Relaxed crystal structures

CuMg2O3 (Immm), relaxed in r2SCAN+U:
{"group": "Immm", "cell": {"a": 3.038, "b": 4.06, "c": 9.089}, "sites": [["Cu", "2a", 0, 0, 0], ["Mg", "4i", 0, 0, 0.3325], ["O", "2d", 0.5, 0, 0.5], ["O", "4j", 0.5, 0, 0.1726]]}

CuRh2O4 (I41/amd), relaxed in r2SCAN+U:
{"group": "I4_1/amd", "origin": 2, "cell": {"a": 6.175, "c": 8.023}, "sites": [["Cu", "4a", 0, 0.75, 0.125], ["Rh", "8d", 0, 0, 0.5], ["O", "16h", 0, 0.0348, 0.2472]]}

Cu3MgCo8O16 (C222), relaxed in r2SCAN+U:
{"group": "C222", "cell": {"a": 8.268, "b": 7.609, "c": 8.268}, "sites": [["Mg", "2a", 0, 0, 0], ["Cu", "2c", 0.5, 0, 0.5], ["Cu", "4k", 0.25, 0.25, 0.2506], ["Co", "8l", 0.8743, 0.3757, 0.1257], ["Co", "8l", 0.3752, 0.3743, 0.6249], ["O", "8l", 0.8569, 0.129, 0.144], ["O", "8l", 0.3551, 0.1248, 0.6441], ["O", "8l", 0.3945, 0.3757, 0.3945], ["O", "8l", 0.1054, 0.3742, 0.1054]]}

Cu3Co9O16 (Cm), relaxed in r2SCAN+U:
{"group": "Cm", "cell": {"a": 9.621, "b": 5.833, "c": 9.613, "beta": 105.28}, "sites": [["Co", "2a", 0, 0, 0], ["Cu", "2a", 0.5065, 0, 0.4962], ["Cu", "2a", 0.1224, 0, 0.3777], ["Cu", "2a", 0.6321, 0, 0.8709], ["Co", "4b", 0.8102, 0.2504, 0.1873], ["Co", "4b", 0.3186, 0.2495, 0.687], ["Co", "2a", 0.3153, 0, 0.9374], ["Co", "2a", 0.814, 0, 0.4373], ["Co", "2a", 0.0675, 0, 0.685], ["Co", "2a", 0.561, 0, 0.1889], ["O", "4b", 0.9345, 0.2854, 0.0659], ["O", "2a", 0.2074, 0, 0.0765], ["O", "2a", 0.9278, 0, 0.7911], ["O", "4b", 0.4411, 0.2883, 0.5615], ["O", "2a", 0.7121, 0, 0.5826], ["O", "2a", 0.4164, 0, 0.2929], ["O", "4b", 0.1868, 0.2884, 0.3127], ["O", "2a", 0.2121, 0, 0.5817], ["O", "2a", 0.9164, 0, 0.2926], ["O", "4b", 0.6931, 0.2888, 0.8107], ["O", "2a", 0.7037, 0, 0.0819], ["O", "2a", 0.4229, 0, 0.7945]]}

Cu5MgCo12O24 (I-4m2), relaxed in r2SCAN+U:
{"group": "I-4m2", "cell": {"a": 5.853, "c": 22.711}, "sites": [["Mg", "2a", 0, 0, 0], ["Cu", "4f", 0, 0.5, 0.9145], ["Cu", "4e", 0, 0, 0.3331], ["Cu", "2c", 0, 0.5, 0.25], ["Co", "8i", 0.2511, 0, 0.8739], ["Co", "8i", 0.2501, 0, 0.5424], ["Co", "8i", 0.2499, 0, 0.2087], ["O", "8i", 0.2876, 0, 0.9564], ["O", "8i", 0.2901, 0, 0.2918], ["O", "8i", 0.2893, 0, 0.6262], ["O", "8i", 0.2094, 0, 0.1252], ["O", "8i", 0.212, 0, 0.4585], ["O", "8i", 0.2097, 0, 0.7907]]}

CuPdO2 (P2/m), relaxed in r2SCAN+U:
{"group": "P2/m", "cell": {"a": 5.951, "b": 2.991, "c": 6.041, "beta": 119.6}, "sites": [["Cu", "1a", 0, 0, 0], ["Cu", "1h", 0.5, 0.5, 0.5], ["Pd", "1d", 0.5, 0, 0], ["Pd", "1f", 0, 0.5, 0.5], ["O", "2n", 0.1318, 0.5, 0.2458], ["O", "2n", 0.6195, 0.5, 0.2551]]}

CuPdO2 (Cmme), relaxed in r2SCAN+U:
{"group": "Cmme", "cell": {"a": 5.939, "b": 10.544, "c": 5.947}, "sites": [["Cu", "4a", 0.25, 0, 0], ["Cu", "4g", 0, 0.25, 0.2466], ["Pd", "4b", 0.25, 0, 0.5], ["Pd", "4g", 0, 0.25, 0.7555], ["O", "8m", 0, 0.1227, 0.009], ["O", "8m", 0, 0.128, 0.4964]]}

CuPtO2 (Cmme), relaxed in r2SCAN+U:
{"group": "Cmme", "cell": {"a": 6.034, "b": 10.5, "c": 6.01}, "sites": [["Cu", "4a", 0.25, 0, 0], ["Cu", "4g", 0, 0.25, 0.2461], ["Pt", "4b", 0.25, 0, 0.5], ["Pt", "4g", 0, 0.25, 0.7567], ["O", "8m", 0, 0.1235, 0.0082], ["O", "8m", 0, 0.127, 0.4976]]}

CuZnO2 (Pnnm), relaxed in r2SCAN+U:
{"group": "Pnnm", "cell": {"a": 10.482, "b": 5.787, "c": 3.011}, "sites": [["Cu", "2d", 0, 0.5, 0.5], ["Cu", "2a", 0, 0, 0], ["Zn", "4g", 0.2413, 0.2465, 0], ["O", "4g", 0.0559, 0.3115, 0], ["O", "4g", 0.187, 0.9167, 0]]}

Cu3PdO4 (Cmmm), relaxed in r2SCAN+U:
{"group": "Cmmm", "cell": {"a": 5.825, "b": 5.928, "c": 5.205}, "sites": [["Cu", "4f", 0.25, 0.25, 0.5], ["Cu", "2a", 0, 0, 0], ["Pd", "2b", 0.5, 0, 0], ["O", "8n", 0, 0.2435, 0.2542]]}

Cu2MgCdO4 (C2/m), relaxed in r2SCAN:
{"group": "C2/m", "cell": {"a": 5.824, "b": 2.887, "c": 11.922, "beta": 120.2}, "sites": [["Cu", "4i", 0.474, 0, 0.2372], ["Mg", "2a", 0, 0, 0], ["Cd", "2c", 0, 0, 0.5], ["O", "4i", 0.7896, 0, 0.1097], ["O", "4i", 0.1568, 0, 0.362]]}

CuMgO2 (C2/m), relaxed in r2SCAN:
{"group": "C2/m", "cell": {"a": 5.522, "b": 2.848, "c": 5.764, "beta": 120.6}, "sites": [["Cu", "2a", 0, 0, 0], ["Mg", "2d", 0, 0.5, 0.5], ["O", "4i", 0.3021, 0, 0.7322]]}

Cu2Mg3ZnO6 (C2/m), relaxed in r2SCAN:
{"group": "C2/m", "cell": {"a": 5.367, "b": 2.896, "c": 14.991, "beta": 97.75}, "sites": [["Cu", "4i", 0.3148, 0, 0.1699], ["Mg", "4i", 0.6168, 0, 0.3365], ["Mg", "2c", 0, 0, 0.5], ["Zn", "2a", 0, 0, 0], ["O", "4i", 0.7265, 0, 0.0812], ["O", "4i", 0.908, 0, 0.2587], ["O", "4i", 0.3072, 0, 0.4185]]}

Cu2Mg2ZnO5 (C2/m), relaxed in r2SCAN:
{"group": "C2/m", "cell": {"a": 5.435, "b": 2.878, "c": 13.018, "beta": 107.34}, "sites": [["Cu", "4i", 0.3938, 0, 0.203], ["Mg", "4i", 0.7734, 0, 0.4021], ["Zn", "2a", 0, 0, 0], ["O", "4i", 0.7655, 0, 0.0966], ["O", "4i", 0.0269, 0, 0.3095], ["O", "2d", 0, 0.5, 0.5]]}

CuZnO2 (C2/m), relaxed in r2SCAN+U:
{"group": "C2/m", "cell": {"a": 5.521, "b": 2.869, "c": 5.703, "beta": 118.37}, "sites": [["Cu", "2a", 0, 0, 0], ["Zn", "2d", 0, 0.5, 0.5], ["O", "4i", 0.3113, 0, 0.7373]]}
